Relaxed structures from a DFT study of W(CH3NCH2)(N(CH3)2) adsorbed on W(110)

They can include metastable forms and reference structures, such as a clean host or a free molecule. Learned potentials proposed many of the starting structures, and made any amorphous part.

A slab (C4H11N2W65), relaxed in rev-vdW-DF2 with the first 32 atoms held:
82
Lattice="10.9878 0 0 -3.6626 10.3594 0 0 0 25" pbc="T T F"
W 0 0 6
W 2.747 0 6
W 5.494 0 6
W 8.241 0 6
W -0.916 2.59 6
W 1.831 2.59 6
W 4.578 2.59 6
W 7.325 2.59 6
W -1.831 5.18 6
W 0.916 5.18 6
W 3.663 5.18 6
W 6.41 5.18 6
W -2.747 7.769 6
W 0 7.769 6
W 2.747 7.769 6
W 5.494 7.769 6
W 0.916 1.295 8.243
W 3.663 1.295 8.243
W 6.41 1.295 8.243
W 9.156 1.295 8.243
W 0 3.885 8.243
W 2.747 3.885 8.243
W 5.494 3.885 8.243
W 8.241 3.885 8.243
W -0.916 6.475 8.243
W 1.831 6.475 8.243
W 4.578 6.475 8.243
W 7.325 6.475 8.243
W -1.831 9.064 8.243
W 0.916 9.064 8.243
W 3.663 9.064 8.243
W 6.41 9.064 8.243
W 2.733 0.006 10.496
W 5.486 0.002 10.489
W 10.976 0.003 10.496
W -0.917 2.599 10.486
W 1.831 2.605 10.482
W 4.577 2.591 10.486
W 7.331 2.588 10.495
W -1.821 5.179 10.498
W 0.932 5.203 10.46
W 3.67 5.179 10.494
W 6.428 5.17 10.503
W -0.007 7.777 10.493
W 2.743 7.769 10.499
W 5.49 7.761 10.482
W 8.234 7.776 10.498
W 4.561 10.328 10.452
W 6.373 1.293 12.647
W 1.828 6.472 12.644
W 3.668 9.068 12.641
W 3.658 1.3 12.655
W 9.092 1.29 12.65
W 0.016 3.884 12.681
W 2.764 3.886 12.654
W 5.492 3.887 12.66
W -0.926 6.499 12.651
W 4.587 6.485 12.661
W 7.328 6.476 12.652
W -1.81 9.06 12.68
W 0.909 9.072 12.668
W 6.404 9.088 12.696
W 0.949 1.294 12.773
W 8.218 3.911 12.851
C -3.134 9.997 14.463
W 10.052 2.489 14.585
H 6.85 9.544 14.761
N 0.592 1.045 14.883
H -2.351 9.397 14.988
N 8.418 3.765 15.066
H 7.106 2.109 15.371
H -1.369 5.502 15.35
H 2.573 0.886 15.656
C 7.334 3.086 15.818
H 6.415 3.702 15.797
C 8.761 4.997 15.815
H 7.899 5.691 15.813
C 1.596 1.325 15.929
H 1.733 2.412 16.016
H 1.265 0.912 16.898
H 7.631 2.937 16.874
H 9.011 4.753 16.866

A slab (C4H11N2W65), relaxed in rev-vdW-DF2 with the first 32 atoms held:
82
Lattice="10.9878 0 0 -3.6626 10.3594 0 0 0 25" pbc="T T F"
W 0 0 6
W 2.747 0 6
W 5.494 0 6
W 8.241 0 6
W -0.916 2.59 6
W 1.831 2.59 6
W 4.578 2.59 6
W 7.325 2.59 6
W -1.831 5.18 6
W 0.916 5.18 6
W 3.663 5.18 6
W 6.41 5.18 6
W -2.747 7.769 6
W 0 7.769 6
W 2.747 7.769 6
W 5.494 7.769 6
W 0.916 1.295 8.243
W 3.663 1.295 8.243
W 6.41 1.295 8.243
W 9.156 1.295 8.243
W 0 3.885 8.243
W 2.747 3.885 8.243
W 5.494 3.885 8.243
W 8.241 3.885 8.243
W -0.916 6.475 8.243
W 1.831 6.475 8.243
W 4.578 6.475 8.243
W 7.325 6.475 8.243
W -1.831 9.064 8.243
W 0.916 9.064 8.243
W 3.663 9.064 8.243
W 6.41 9.064 8.243
W 5.498 0.008 10.482
W 8.244 0 10.499
W 1.821 2.59 10.498
W 4.56 2.599 10.503
W 7.318 2.59 10.494
W 10.056 2.567 10.46
W 0.917 5.171 10.486
W 3.657 5.181 10.495
W 6.411 5.178 10.486
W 9.157 5.164 10.482
W -2.733 7.763 10.496
W 0.012 7.767 10.496
W 2.765 7.801 10.452
W 5.502 7.768 10.489
W -3.656 10.352 10.493
W -0.908 10.353 10.498
W 9.16 1.297 12.644
W 4.615 6.476 12.646
W 3.658 9.06 12.641
W 0.926 1.271 12.651
W 3.66 1.293 12.652
W 6.402 1.285 12.661
W -0.016 3.886 12.681
W 5.496 3.882 12.66
W 8.224 3.883 12.654
W 1.897 6.479 12.651
W 7.33 6.47 12.655
W 0.922 9.041 12.695
W -1.852 9.069 12.68
W 6.417 9.057 12.668
W 2.769 3.857 12.849
W -0.948 6.475 12.774
C -0.526 8.133 14.462
W 0.938 5.28 14.585
H 0.477 8.586 14.76
N -0.59 6.725 14.883
H -1.31 8.732 14.986
N 2.568 3.998 15.064
H 1.343 2.279 15.352
H 3.9 5.638 15.37
H 8.418 6.882 15.658
H 3.063 2.059 15.798
C 2.213 2.767 15.811
H 4.571 4.037 15.793
C 3.66 4.664 15.816
C -1.591 6.448 15.932
H -1.725 5.36 16.024
H 1.976 3.01 16.865
H 3.365 4.815 16.872
H -1.26 6.865 16.898
